Relaxed point defects in DyNdS2Cs2Se2 (Pm)

Each is one defect in a periodic cell, named by the atoms that it adds and removes. Nearby atoms may have rearranged, and its site needn't be the most stable one. Unless it was free, the lattice is the bulk crystal's, which may come from another functional.

One S vacancy (Cs12Dy6Nd6S11Se12, charge +2), loosely relaxed in r2SCAN+rVV10:
47
Lattice="-4.8531 0 -8.1892 0 -12.6001 0 -9.7011 0 8.1855" pbc="T T T"
Dy -4.853 -4.201 -8.154
Cs -5.978 -10.499 -4.236
Cs -6.101 -6.289 -4.195
Cs -6.099 -2.111 -4.193
Se -8.314 -10.5 -1.682
Se -1.232 -6.188 -1.703
Se -1.232 -2.212 -1.701
Se -4.867 -12.592 -1.64
Se -4.869 -8.406 -1.641
Se -8.455 -6.32 -1.591
Se -12.194 -4.2 -1.595
Se -4.938 -4.201 -1.624
Se -8.456 -2.082 -1.591
Se -12.226 -12.54 -1.514
Se -1.069 -10.5 -1.524
Se -12.225 -8.464 -1.519
Nd -10.632 -10.501 -0.15
Dy -0.153 -8.137 -0.192
Dy -0.153 -0.262 -0.192
Nd -3.612 -10.498 0.017
Dy -7.211 -8.359 0.017
Nd -10.909 -6.302 0.018
Nd -3.701 -6.264 0.022
Dy -7.328 -4.2 -0.002
Nd -10.908 -2.099 0.019
Nd -3.704 -2.137 0.023
Dy -7.211 -0.042 0.015
S -6.096 -10.499 1.424
S -2.305 -8.376 1.436
S -13.456 -6.343 1.415
S -6.133 -6.286 1.449
S -13.458 -2.058 1.413
S -6.134 -2.111 1.45
S -2.306 -0.021 1.434
S -9.626 -12.559 1.459
S -9.628 -8.44 1.459
S -9.66 -4.2 1.494
S -2.367 -4.198 1.458
Cs -12.236 -4.198 3.898
Cs -8.428 -10.503 3.979
Cs -12.103 -8.384 4.021
Cs -4.864 -8.375 3.975
Cs -8.444 -6.299 3.981
Cs -4.85 -4.202 4.029
Cs -8.444 -2.102 3.981
Cs -12.102 -0.011 4.02
Cs -4.867 -0.027 3.976

One S vacancy (Cs12Dy6Nd6S11Se12, charge +1, atomic moments summing to 0.3 μB), loosely relaxed in r2SCAN+rVV10:
47
Lattice="-4.8531 0 -8.1892 0 -12.6001 0 -9.7011 0 8.1855" pbc="T T T"
Dy -4.855 -4.2 -8.171
Cs -5.995 -10.499 -4.247
Cs -6.084 -6.291 -4.207
Cs -6.086 -2.112 -4.207
Se -1.189 -6.267 -1.652
Se -12.199 -12.582 -1.584
Se -4.886 -12.596 -1.642
Se -8.404 -10.5 -1.631
Se -1.108 -10.499 -1.575
Se -12.199 -8.42 -1.587
Se -4.887 -8.406 -1.642
Se -8.445 -6.309 -1.605
Se -12.189 -4.202 -1.617
Se -4.925 -4.199 -1.633
Se -8.446 -2.092 -1.605
Se -1.187 -2.133 -1.643
Nd -10.797 -10.501 -0.057
Dy -0.075 -8.263 -0.101
Dy -0.076 -0.134 -0.098
Nd -3.616 -10.499 0.004
Dy -7.245 -8.378 0.007
Nd -10.905 -6.298 0.01
Nd -3.678 -6.279 0.009
Dy -7.309 -4.2 -0.004
Nd -10.906 -2.103 0.008
Nd -3.679 -2.121 0.013
Dy -7.246 -0.022 0.006
S -6.106 -10.499 1.423
S -2.331 -8.38 1.442
S -13.426 -6.315 1.422
S -6.129 -6.291 1.439
S -13.429 -2.085 1.416
S -6.131 -2.105 1.441
S -2.334 -0.016 1.445
S -9.627 -12.584 1.458
S -9.627 -8.415 1.459
S -9.646 -4.199 1.483
S -2.368 -4.2 1.456
Cs -12.183 -4.192 3.944
Cs -12.118 -12.593 3.986
Cs -8.456 -10.501 3.975
Cs -12.119 -8.407 3.984
Cs -4.859 -8.389 3.979
Cs -8.46 -6.298 3.973
Cs -4.853 -4.202 4.008
Cs -8.461 -2.105 3.974
Cs -4.861 -0.013 3.98

One Se vacancy (Cs12Dy6Nd6S12Se11, charge +2), loosely relaxed in r2SCAN+rVV10:
47
Lattice="-4.8531 0 -8.1892 0 -12.6001 0 -9.7011 0 8.1855" pbc="T T T"
Cs -6.111 -10.499 -4.222
Cs -6.09 -6.295 -4.202
Cs -6.091 -2.103 -4.201
Se -4.875 -4.197 -1.662
Se -4.864 -12.547 -1.635
Se -8.461 -10.5 -1.618
Se -4.865 -8.45 -1.637
Se -12.268 -8.399 -1.622
Se -1.117 -6.373 -1.608
Se -8.426 -6.289 -1.636
Se -12.179 -4.198 -1.64
Se -8.427 -2.109 -1.638
Se -1.115 -2.027 -1.602
Se -12.267 0.001 -1.616
Nd -10.933 -10.497 -0.031
Dy -7.33 -8.365 -0.03
Nd -10.856 -6.27 -0.034
Nd -3.633 -6.295 -0.018
Dy -7.232 -4.197 -0.01
Nd -10.853 -2.129 -0.032
Nd -3.634 -2.099 -0.015
Dy -7.331 -0.035 -0.031
Nd -3.872 -10.497 0.153
Dy -14.43 -8.179 0.175
Dy -14.434 -0.213 0.176
S -2.318 -12.54 1.363
S -13.484 -10.496 1.356
S -2.316 -8.453 1.357
S -6.111 -6.314 1.399
S -9.612 -4.199 1.434
S -2.334 -4.196 1.425
S -6.11 -2.08 1.401
S -9.662 -12.59 1.45
S -6.215 -10.498 1.479
S -9.661 -8.402 1.451
S -13.346 -6.224 1.505
S -13.348 -2.171 1.501
Cs -12.128 -8.391 3.946
Cs -8.454 -6.281 3.946
Cs -4.856 -4.199 3.944
Cs -8.454 -2.118 3.946
Cs -12.13 -0.004 3.943
Cs -8.55 -10.499 3.955
Cs -4.869 -8.372 4.005
Cs -12.047 -4.201 4.038
Cs -4.872 -0.027 4.006
Dy -9.709 -4.202 8.148

One Se vacancy (Cs12Dy6Nd6S12Se11, charge -2), relaxed in r2SCAN+rVV10:
47
Lattice="-4.8531 0 -8.1892 0 -12.6001 0 -9.7011 0 8.1855" pbc="T T T"
Dy -4.857 -8.396 -8.161
Dy -4.853 0 -8.157
Cs -6.073 -10.504 -4.224
Cs -6.059 -6.299 -4.222
Cs -6.065 -2.107 -4.221
Se -4.88 -12.587 -1.659
Se -12.2 -8.407 -1.657
Se -4.872 -8.397 -1.66
Se -4.889 -4.192 -1.651
Se -12.205 -12.568 -1.643
Se -8.44 -10.492 -1.625
Se -8.432 -6.301 -1.625
Se -1.143 -6.299 -1.628
Se -12.172 -4.189 -1.647
Se -8.434 -2.074 -1.623
Se -1.162 -2.08 -1.635
Dy -7.257 -12.584 0.007
Nd -10.915 -10.49 0
Nd -3.597 -10.494 -0.005
Dy -7.26 -8.403 -0.001
Nd -10.918 -6.303 -0.005
Nd -3.625 -6.293 -0.002
Dy -14.55 -4.192 -0.001
Dy -7.273 -4.195 -0.006
Nd -10.91 -2.089 -0.003
Nd -3.631 -2.088 -0.002
S -13.415 -10.506 1.436
S -13.429 -6.333 1.438
S -6.131 -6.311 1.434
S -13.418 -2.089 1.447
S -6.135 -2.108 1.441
S -6.106 -10.509 1.455
S -9.626 -8.412 1.469
S -2.368 -8.408 1.481
S -9.642 -4.211 1.47
S -2.362 -4.209 1.472
S -9.632 -0.004 1.477
S -2.368 -0.012 1.484
Cs -12.124 -12.569 3.988
Cs -8.566 -10.499 3.995
Cs -12.096 -8.417 3.976
Cs -4.861 -8.407 3.967
Cs -8.471 -6.293 3.957
Cs -12.115 -4.211 3.974
Cs -4.844 -4.2 3.962
Cs -8.48 -2.092 3.964
Cs -4.867 0.001 3.97

One Nd vacancy (Cs12Dy6Nd5S12Se12, charge -3), loosely relaxed in r2SCAN+rVV10:
47
Lattice="-4.8531 0 -8.1892 0 -12.6001 0 -9.7011 0 8.1855" pbc="T T T"
Cs -6.122 -10.496 -4.196
Cs -6.056 -6.344 -4.232
Cs -6.056 -2.052 -4.232
Se -1.204 -10.495 -1.655
Se -4.862 -8.386 -1.656
Se -12.262 -8.345 -1.688
Se -4.917 -4.199 -1.678
Se -12.262 -0.054 -1.689
Se -4.866 -0.006 -1.652
Se -8.391 -10.497 -1.577
Se -8.418 -6.301 -1.641
Se -1.186 -6.273 -1.637
Se -12.13 -4.194 -1.552
Se -8.419 -2.091 -1.649
Se -1.19 -2.125 -1.636
Dy -14.491 -12.532 -0.035
Dy -7.357 -12.545 0.016
Nd -3.635 -10.494 -0.005
Dy -14.488 -8.464 -0.033
Dy -7.351 -8.451 0.017
Nd -10.907 -6.441 -0.009
Nd -3.634 -6.305 -0.018
Dy -7.294 -4.191 0.009
Nd -3.635 -2.091 -0.016
Nd -10.897 -1.952 -0.003
S -13.416 -6.301 1.442
S -6.083 -6.251 1.428
S -9.655 -4.2 1.388
S -13.415 -2.088 1.438
S -6.08 -2.134 1.433
S -13.613 -10.499 1.478
S -6.088 -10.5 1.457
S -2.412 -8.376 1.461
S -2.344 -4.197 1.475
S -2.417 -0.014 1.461
S -9.482 -8.212 1.584
S -9.485 -0.171 1.583
Cs -12.065 -8.472 3.847
Cs -12.064 -12.529 3.853
Cs -8.513 -10.495 3.947
Cs -12.112 -4.2 3.936
Cs -8.45 -6.145 3.99
Cs -4.854 -4.194 3.998
Cs -8.456 -2.246 3.993
Cs -4.925 -12.54 4.082
Cs -4.926 -8.455 4.079
Dy -9.684 -4.198 8.155

One Nd vacancy (Cs12Dy6Nd5S12Se12, charge -2, atomic moments summing to 0.6 μB), relaxed in r2SCAN+rVV10:
47
Lattice="-4.8531 0 -8.1892 0 -12.6001 0 -9.7011 0 8.1855" pbc="T T T"
Cs -6.14 -10.5 -4.21
Cs -6.06 -6.332 -4.235
Cs -6.059 -2.066 -4.237
Se -4.893 -12.598 -1.656
Se -12.237 -8.356 -1.667
Se -4.895 -8.396 -1.656
Se -4.91 -4.199 -1.683
Se -12.26 -0.037 -1.669
Se -8.421 -10.487 -1.573
Se -1.2 -10.499 -1.643
Se -8.419 -6.295 -1.633
Se -1.16 -6.298 -1.64
Se -12.125 -4.2 -1.576
Se -8.422 -2.089 -1.64
Se -1.179 -2.12 -1.639
Dy -7.335 -12.582 0.038
Dy -14.525 -12.549 -0.014
Nd -3.646 -10.496 -0.009
Dy -14.524 -8.463 -0.004
Nd -10.875 -6.398 0.034
Nd -3.629 -6.301 -0.032
Dy -7.275 -4.188 -0.006
Nd -3.633 -2.094 -0.029
Nd -10.893 -1.976 0.011
Dy -7.332 -8.398 0.05
S -13.411 -6.301 1.437
S -6.072 -6.252 1.427
S -9.637 -4.187 1.407
S -13.413 -2.099 1.438
S -6.079 -2.132 1.43
S -13.611 -10.507 1.481
S -6.101 -10.494 1.453
S -2.413 -8.377 1.457
S -2.344 -4.201 1.454
S -2.421 -0.018 1.456
S -9.491 -8.228 1.574
S -9.493 -0.15 1.558
Cs -12.073 -12.538 3.864
Cs -8.53 -10.497 3.931
Cs -12.075 -8.472 3.861
Cs -12.115 -4.204 3.946
Cs -4.925 -12.563 4.049
Cs -4.912 -8.424 4.043
Cs -8.438 -6.165 3.977
Cs -4.834 -4.193 3.992
Cs -8.453 -2.223 3.983
Dy -9.685 -4.199 8.163

One Dy vacancy (Cs12Dy5Nd6S12Se12, charge -3), loosely relaxed in r2SCAN+rVV10:
47
Lattice="-4.8531 0 -8.1892 0 -12.6001 0 -9.7011 0 8.1855" pbc="T T T"
Cs -6.003 -10.559 -4.309
Cs -6.004 -2.042 -4.304
Cs -6.029 -6.301 -4.244
Se -12.082 -12.597 -1.655
Se -1.249 -10.35 -1.693
Se -12.157 -8.393 -1.682
Se -8.453 -6.297 -1.654
Se -12.154 -4.204 -1.681
Se -1.251 -2.248 -1.699
Se -4.928 0.001 -1.657
Se -8.419 -10.489 -1.625
Se -4.929 -8.388 -1.64
Se -4.932 -4.209 -1.642
Se -8.419 -2.11 -1.626
Se -1.127 -6.3 -1.537
Nd -3.553 -10.551 -0.024
Nd -11.004 -10.536 0.007
Dy -14.544 -8.483 -0.003
Dy -7.285 -8.418 -0.018
Nd -10.925 -6.299 -0.001
Nd -3.625 -6.296 -0.021
Dy -7.283 -4.179 -0.016
Dy -14.543 -4.113 -0.002
Nd -11.002 -2.057 0.007
Nd -3.553 -2.048 -0.025
Dy -7.285 0 -0.008
S -6.165 -10.479 1.417
S -9.605 -8.372 1.448
S -13.409 -6.296 1.365
S -6.115 -6.298 1.443
S -9.607 -4.223 1.447
S -6.164 -2.115 1.418
S -9.626 -12.596 1.466
S -2.385 -8.392 1.487
S -2.382 -4.2 1.487
S -13.237 -10.212 1.589
S -13.239 -2.378 1.582
S -2.672 0.001 1.591
Cs -12.148 -12.596 3.968
Cs -8.552 -10.539 4.03
Cs -4.851 -8.453 3.964
Cs -12.102 -8.217 4
Cs -8.502 -6.296 3.975
Cs -12.109 -4.378 4.003
Cs -4.848 -4.146 3.964
Cs -8.55 -2.057 4.031
Cs -4.934 0 4.003

One Dy vacancy (Cs12Dy5Nd6S12Se12, charge -2, atomic moments summing to 0.6 μB), relaxed in r2SCAN+rVV10:
47
Lattice="-4.8531 0 -8.1892 0 -12.6001 0 -9.7011 0 8.1855" pbc="T T T"
Cs -6.016 -10.56 -4.295
Cs -6.016 -2.051 -4.292
Cs -6.035 -6.305 -4.231
Se -12.138 -12.586 -1.659
Se -1.216 -10.331 -1.678
Se -12.163 -8.386 -1.664
Se -8.442 -6.301 -1.659
Se -12.163 -4.2 -1.672
Se -1.24 -2.263 -1.683
Se -8.435 -10.496 -1.633
Se -4.906 -8.405 -1.648
Se -1.128 -6.304 -1.565
Se -4.921 -4.21 -1.646
Se -8.436 -2.101 -1.632
Se -4.912 -0.001 -1.646
Nd -10.987 -10.508 0.023
Nd -3.594 -10.545 0.014
Dy -7.28 -8.417 -0.03
Nd -10.901 -6.289 -0.017
Nd -3.633 -6.3 -0.01
Dy -7.282 -4.181 -0.027
Dy -14.525 -4.146 0.03
Nd -10.993 -2.074 0.015
Nd -3.591 -2.068 0.004
Dy -7.295 0 -0.018
Dy -14.508 -8.438 0.054
S -6.164 -10.483 1.413
S -9.6 -8.37 1.439
S -13.388 -6.289 1.393
S -6.119 -6.301 1.425
S -9.606 -4.215 1.443
S -6.17 -2.116 1.412
S -9.634 -12.595 1.462
S -2.373 -8.389 1.487
S -2.374 -4.213 1.486
S -13.247 -10.224 1.581
S -13.252 -2.359 1.566
S -2.671 -0.007 1.589
Cs -12.165 -0.004 3.942
Cs -8.53 -10.509 3.996
Cs -4.855 -8.445 3.966
Cs -12.098 -8.229 3.975
Cs -8.483 -6.293 3.967
Cs -12.112 -4.365 3.981
Cs -4.852 -4.156 3.963
Cs -8.543 -2.077 4.001
Cs -4.948 -0.005 4

One interstitial S atom (Cs12Dy6Nd6S13Se12, charge -2), loosely relaxed in r2SCAN+rVV10:
49
Lattice="-4.8531 0 -8.1892 0 -12.6001 0 -9.7011 0 8.1855" pbc="T T T"
Cs -6.006 -10.501 -4.282
Cs -6.083 -6.294 -4.239
Cs -6.09 -2.118 -4.236
Cs -2.21 -4.183 -3.726
Se -12.206 -4.203 -1.839
Se -8.427 -10.503 -1.676
Se -1.284 -10.506 -1.734
Se -12.164 -8.405 -1.663
Se -4.922 -8.374 -1.681
Se -4.824 -4.203 -1.66
Se -12.165 -0.003 -1.659
Se -4.921 -0.035 -1.678
Se -1.111 -6.358 -1.554
Se -8.469 -6.298 -1.637
Se -8.474 -2.111 -1.634
Se -1.105 -2.04 -1.54
Nd -3.691 -10.502 -0.053
Dy -7.22 -4.204 -0.099
Nd -10.915 -10.505 -0.046
Dy -7.304 -8.382 -0.048
Nd -3.595 -6.318 0.002
Nd -3.592 -2.09 0.006
Dy -7.305 -0.026 -0.047
Nd -10.997 -6.2 0.102
Dy -14.401 -4.207 0.146
Nd -10.998 -2.209 0.108
S -9.638 -12.598 1.43
S -2.443 -12.535 1.448
S -13.366 -10.495 1.391
S -6.169 -10.503 1.393
S -2.442 -8.466 1.442
S -9.638 -8.408 1.427
S -6.075 -6.356 1.388
S -6.074 -2.049 1.389
S -13.629 -6.718 1.453
S -12.176 -4.207 1.49
S -9.217 -4.199 1.483
S -2.356 -4.205 1.477
S -13.622 -1.687 1.47
Cs -8.499 -10.505 3.947
Cs -12.118 -8.356 3.939
Cs -8.483 -6.372 3.93
Cs -4.886 -4.205 3.938
Cs -8.486 -2.034 3.935
Cs -12.119 -0.04 3.938
Cs -4.868 -8.408 3.964
Cs -4.875 0.001 3.967
Dy -9.721 -12.499 8.109
Dy -9.728 -8.506 8.094

One interstitial S atom (Cs12Dy6Nd6S13Se12, charge -1, atomic moments summing to 0.7 μB), relaxed in r2SCAN+rVV10:
49
Lattice="-4.8531 0 -8.1892 0 -12.6001 0 -9.7011 0 8.1855" pbc="T T T"
Cs -6.02 -10.506 -4.254
Cs -6.017 -6.277 -4.245
Cs -6.021 -2.14 -4.243
Se -12.211 -4.205 -1.842
Se -8.421 -10.506 -1.657
Se -1.232 -10.504 -1.693
Se -12.157 -8.396 -1.668
Se -4.909 -8.394 -1.665
Se -12.16 -0.005 -1.669
Se -4.906 -0.018 -1.664
Se -1.131 -6.408 -1.559
Se -8.466 -6.291 -1.634
Se -4.825 -4.207 -1.646
Se -8.464 -2.118 -1.637
Se -1.125 -2.016 -1.548
Dy -7.244 -4.205 -0.073
Nd -10.907 -10.499 -0.046
Nd -3.679 -10.504 -0.016
Dy -7.309 -8.381 -0.042
Nd -3.629 -6.337 0.016
Nd -3.627 -2.079 0.016
Dy -7.306 -0.03 -0.042
Nd -11.011 -6.193 0.069
Nd -11.001 -2.202 0.059
S -13.364 -10.504 1.41
S -6.156 -10.505 1.398
S -9.651 -8.384 1.414
S -13.47 -6.7 1.444
S -6.101 -6.332 1.402
S -9.382 -4.207 1.449
S -2.344 -4.207 1.441
S -6.1 -2.077 1.405
S -9.648 -0.013 1.415
S -2.388 -12.563 1.454
S -2.388 -8.446 1.455
S -12.572 -4.137 1.539
S -13.456 -1.673 1.469
Cs -8.49 -10.5 3.935
Cs -8.479 -6.376 3.916
Cs -4.848 -4.206 3.947
Cs -8.486 -2.038 3.916
Cs -12.091 -12.574 3.973
Cs -12.102 -8.42 3.963
Cs -4.85 -8.4 3.976
Cs -4.852 -0.011 3.974
Cs -11.838 -4.207 4.455
Dy -9.71 -12.488 8.115
Dy -9.705 -8.518 8.122
Dy -9.703 -4.221 8.145

One interstitial Se atom (Cs12Dy6Nd6S12Se13, charge -2), loosely relaxed in r2SCAN+rVV10:
49
Lattice="-4.8531 0 -8.1892 0 -12.6001 0 -9.7011 0 8.1855" pbc="T T T"
Cs -5.99 -10.498 -4.275
Cs -6.027 -6.279 -4.25
Cs -6.039 -2.129 -4.247
Cs -2.143 -4.184 -3.52
Se -1.313 -10.513 -1.781
Se -12.235 -4.207 -1.802
Se -12.163 -12.595 -1.68
Se -8.419 -10.507 -1.678
Se -12.164 -8.409 -1.693
Se -4.918 -8.375 -1.68
Se -8.465 -6.297 -1.668
Se -8.468 -2.108 -1.663
Se -4.919 -0.032 -1.677
Se -4.809 -4.202 -1.628
Se -1.118 -6.396 -1.53
Se -1.114 -1.994 -1.504
Nd -10.913 -10.499 -0.068
Nd -3.685 -10.503 -0.055
Dy -7.301 -8.374 -0.061
Dy -7.219 -4.203 -0.135
Dy -7.3 -0.034 -0.057
Nd -3.601 -6.342 0.029
Nd -3.603 -2.064 0.038
Nd -10.992 -6.222 0.092
Nd -10.992 -2.197 0.097
Dy -14.428 -4.209 0.158
S -9.642 -12.593 1.413
S -13.35 -10.492 1.393
S -6.175 -10.502 1.375
S -9.636 -8.41 1.414
S -13.636 -6.746 1.39
S -6.087 -6.353 1.391
S -9.208 -4.202 1.432
S -6.091 -2.053 1.396
S -13.624 -1.666 1.406
S -2.433 -12.518 1.464
S -2.432 -8.481 1.454
S -2.372 -4.204 1.484
Se -12.187 -4.214 1.69
Cs -8.509 -10.505 3.93
Cs -12.117 -8.318 3.919
Cs -8.515 -6.354 3.918
Cs -4.911 -4.205 3.946
Cs -8.519 -2.053 3.923
Cs -12.132 -0.076 3.918
Cs -4.873 -12.597 3.957
Cs -4.864 -8.414 3.954
Dy -9.722 -12.456 8.087
Dy -9.731 -8.546 8.062

One interstitial Se atom (Cs12Dy6Nd6S12Se13, charge -1, atomic moments summing to 0.7 μB), relaxed in r2SCAN+rVV10:
49
Lattice="-4.8531 0 -8.1892 0 -12.6001 0 -9.7011 0 8.1855" pbc="T T T"
Cs -6.009 -10.502 -4.255
Cs -5.98 -6.25 -4.271
Cs -5.985 -2.159 -4.271
Se -12.247 -4.203 -1.824
Se -8.423 -10.503 -1.66
Se -1.242 -10.507 -1.686
Se -12.161 -8.4 -1.686
Se -4.912 -8.392 -1.673
Se -4.805 -4.202 -1.656
Se -8.468 -2.114 -1.65
Se -12.163 -0.006 -1.679
Se -4.909 -0.018 -1.67
Se -1.133 -6.45 -1.55
Se -8.465 -6.292 -1.65
Se -1.12 -1.963 -1.525
Nd -10.914 -10.502 -0.055
Dy -7.306 -8.38 -0.053
Dy -7.253 -4.202 -0.09
Dy -0.078 -4.22 -0.11
Dy -7.306 -0.028 -0.054
Nd -3.687 -10.503 -0.014
Nd -3.645 -6.346 0.016
Nd -3.64 -2.063 0.02
Nd -11.012 -6.221 0.061
Nd -11.009 -2.186 0.064
S -13.348 -10.495 1.421
S -6.168 -10.503 1.394
S -9.645 -8.391 1.403
S -6.111 -6.323 1.397
S -9.399 -4.201 1.432
S -2.366 -4.207 1.421
S -6.109 -2.08 1.399
S -9.643 -0.007 1.405
S -2.398 -12.551 1.464
S -2.397 -8.45 1.457
S -13.443 -6.801 1.457
S -13.418 -1.589 1.486
Se -12.682 -4.206 1.663
Cs -8.498 -10.503 3.931
Cs -8.479 -6.38 3.9
Cs -8.482 -2.026 3.904
Cs -12.076 -12.556 3.984
Cs -12.086 -8.438 3.976
Cs -4.845 -8.401 3.967
Cs -4.852 -4.205 3.952
Cs -4.851 -0.007 3.97
Cs -11.681 -4.185 4.538
Dy -9.701 -12.463 8.139
Dy -9.705 -8.548 8.122

One interstitial Cs atom (Cs13Dy6Nd6S12Se12, charge +1), relaxed in r2SCAN+rVV10:
49
Lattice="-4.8531 0 -8.1892 0 -12.6001 0 -9.7011 0 8.1855" pbc="T T T"
Dy -4.855 -12.543 -8.153
Dy -4.855 -8.458 -8.161
Dy -4.871 -4.199 -8.137
Cs -3.354 -4.211 -4.386
Cs -9.589 -12.512 -4.173
Cs -6.011 -10.498 -4.195
Cs -9.593 -8.489 -4.176
Cs -6.195 -6.422 -4.176
Cs -6.19 -1.984 -4.174
Se -8.409 -10.498 -1.583
Se -1.175 -10.503 -1.605
Se -12.143 -8.472 -1.556
Se -4.888 -8.396 -1.627
Se -1.163 -6.378 -1.568
Se -8.46 -6.312 -1.601
Se -12.162 -4.201 -1.632
Se -4.956 -4.198 -1.567
Se -8.459 -2.088 -1.6
Se -1.161 -2.018 -1.565
Se -4.886 -0.006 -1.627
Se -12.145 -12.526 -1.548
Dy -7.252 -12.591 -0.016
Nd -3.645 -10.5 0.012
Dy -7.254 -8.408 -0.013
Nd -10.911 -6.324 0.007
Nd -3.627 -6.307 0.014
Dy -7.284 -4.201 0
Nd -10.907 -2.08 0.01
Nd -3.622 -2.091 0.015
Nd -10.875 -10.496 0.073
S -13.433 -6.342 1.4
S -6.078 -6.301 1.405
S -9.63 -4.202 1.381
S -13.43 -2.06 1.407
S -6.077 -2.095 1.401
S -2.367 -12.572 1.478
S -13.385 -10.499 1.482
S -6.138 -10.499 1.469
S -9.615 -8.387 1.477
S -2.365 -8.424 1.473
S -2.326 -4.2 1.503
S -9.614 -0.005 1.47
Cs -8.051 -6.848 3.891
Cs -8.042 -1.546 3.891
Cs -8.531 -10.496 4.026
Cs -12.128 -8.386 3.999
Cs -4.85 -4.201 3.994
Cs -12.125 -0.014 3.997
Cs -9.88 -4.192 4.5

One interstitial Nd atom (Cs12Dy6Nd7S12Se12, charge +3), loosely relaxed in r2SCAN+rVV10:
49
Lattice="-4.8531 0 -8.1892 0 -12.6001 0 -9.7011 0 8.1855" pbc="T T T"
Dy -4.91 -4.204 -7.955
Cs -6.038 -10.501 -4.265
Cs -3.147 -4.203 -4.324
Cs -9.56 -12.563 -4.195
Cs -9.561 -8.441 -4.194
Cs -6.248 -6.373 -4.174
Cs -6.246 -2.03 -4.175
Se -1.127 -6.231 -1.77
Se -1.126 -2.168 -1.769
Se -1.147 -10.499 -1.665
Se -4.898 -8.391 -1.674
Se -12.236 -4.206 -1.67
Se -4.895 -0.011 -1.674
Se -8.402 -10.502 -1.627
Se -12.126 -8.38 -1.558
Se -5.012 -4.201 -1.592
Se -12.128 -0.023 -1.562
Se -8.517 -6.232 -1.495
Se -8.516 -2.173 -1.499
Dy -7.251 -12.58 -0.05
Nd -10.872 -10.504 -0.022
Nd -3.633 -10.498 -0.038
Dy -7.251 -8.426 -0.048
Nd -3.68 -6.309 -0.033
Nd -3.677 -2.094 -0.033
Nd -10.906 -6.37 0.113
Dy -7.247 -4.202 0.077
Nd -10.907 -2.033 0.109
S -9.628 -12.565 1.447
S -13.401 -10.501 1.387
S -6.119 -10.501 1.425
S -9.631 -8.441 1.449
S -2.335 -8.378 1.365
S -13.48 -6.333 1.404
S -6.051 -6.321 1.403
S -13.48 -2.069 1.4
S -6.049 -2.08 1.4
S -2.335 -0.02 1.363
S -2.391 -4.201 1.453
S -9.7 -4.195 1.995
Cs -8.1 -6.856 3.808
Cs -8.095 -1.547 3.805
Cs -12.161 -12.57 3.941
Cs -12.166 -8.439 3.944
Cs -8.454 -10.502 4.015
Cs -4.841 -4.204 4.008
Nd -9.672 -4.199 4.916
Dy -9.686 -12.519 8.168
Dy -9.685 -8.484 8.171

One interstitial Nd atom (Cs12Dy6Nd7S12Se12, charge +2, atomic moments summing to 0.5 μB), loosely relaxed in r2SCAN+rVV10:
49
Lattice="-4.8531 0 -8.1892 0 -12.6001 0 -9.7011 0 8.1855" pbc="T T T"
Dy -4.908 -4.205 -7.968
Cs -6.032 -10.5 -4.272
Cs -3.072 -4.211 -4.312
Cs -9.581 -12.572 -4.198
Cs -9.586 -8.433 -4.193
Cs -6.245 -6.36 -4.177
Cs -6.234 -2.043 -4.179
Se -1.154 -10.5 -1.664
Se -4.902 -8.391 -1.682
Se -1.114 -6.243 -1.743
Se -1.111 -2.157 -1.744
Se -4.901 -0.012 -1.683
Se -8.407 -10.502 -1.64
Se -12.125 -8.384 -1.564
Se -12.226 -4.208 -1.583
Se -5.018 -4.198 -1.589
Se -12.127 -0.016 -1.56
Se -8.506 -6.246 -1.49
Se -8.501 -2.159 -1.494
Dy -7.253 -12.571 -0.043
Nd -10.874 -10.496 -0.015
Nd -3.64 -10.502 -0.043
Dy -7.256 -8.431 -0.042
Nd -3.661 -6.308 -0.046
Nd -3.657 -2.089 -0.046
Nd -10.917 -6.34 0.122
Dy -7.265 -4.203 0.101
Nd -10.914 -2.066 0.115
S -9.621 -12.565 1.447
S -13.4 -10.501 1.382
S -6.109 -10.5 1.436
S -2.345 -8.387 1.371
S -13.491 -6.348 1.429
S -6.048 -6.331 1.393
S -13.49 -2.059 1.423
S -6.048 -2.076 1.389
S -2.345 -0.012 1.375
S -9.62 -8.438 1.455
S -2.403 -4.2 1.462
S -9.753 -4.191 1.866
Cs -8.116 -6.811 3.811
Cs -8.118 -1.59 3.81
Cs -12.14 -12.584 3.944
Cs -12.138 -8.425 3.949
Cs -8.448 -10.499 4.011
Cs -4.917 -4.207 4.027
Nd -9.606 -4.199 4.849
Dy -9.69 -12.541 8.155
Dy -9.687 -8.464 8.155

One interstitial Dy atom (Cs12Dy7Nd6S12Se12, charge +3), loosely relaxed in r2SCAN+rVV10:
49
Lattice="-4.8531 0 -8.1892 0 -12.6001 0 -9.7011 0 8.1855" pbc="T T T"
Dy -4.911 -4.202 -7.969
Cs -6.041 -10.501 -4.277
Cs -3.131 -4.203 -4.322
Cs -9.559 -12.562 -4.201
Cs -9.561 -8.441 -4.198
Cs -6.248 -6.364 -4.178
Cs -6.245 -2.039 -4.178
Se -1.108 -6.195 -1.806
Se -1.107 -2.204 -1.809
Se -1.146 -10.498 -1.686
Se -4.904 -8.385 -1.685
Se -12.276 -4.209 -1.702
Se -4.899 -0.018 -1.684
Se -8.41 -10.503 -1.639
Se -12.114 -8.374 -1.555
Se -5.02 -4.2 -1.597
Se -8.518 -6.224 -1.47
Se -8.517 -2.181 -1.472
Se -12.114 -0.026 -1.548
Nd -3.634 -10.499 -0.054
Nd -3.676 -6.304 -0.051
Nd -3.671 -2.099 -0.052
Dy -7.247 -12.565 -0.046
Nd -10.86 -10.495 -0.013
Dy -7.25 -8.441 -0.046
Nd -10.92 -6.368 0.124
Dy -7.22 -4.203 0.089
Nd -10.92 -2.043 0.123
S -2.333 -8.37 1.346
S -2.336 -0.028 1.346
S -9.631 -12.574 1.441
S -13.4 -10.503 1.375
S -6.1 -10.501 1.431
S -9.63 -8.427 1.449
S -13.496 -6.334 1.393
S -6.045 -6.334 1.398
S -2.392 -4.201 1.444
S -13.495 -2.066 1.391
S -6.04 -2.07 1.393
S -9.722 -4.2 2.158
Cs -8.116 -6.837 3.821
Cs -8.107 -1.567 3.817
Cs -12.157 -12.579 3.933
Cs -12.161 -8.429 3.934
Cs -8.438 -10.5 4.003
Cs -4.855 -4.204 4.008
Dy -9.672 -4.199 4.975
Dy -9.69 -12.516 8.154
Dy -9.683 -8.489 8.156
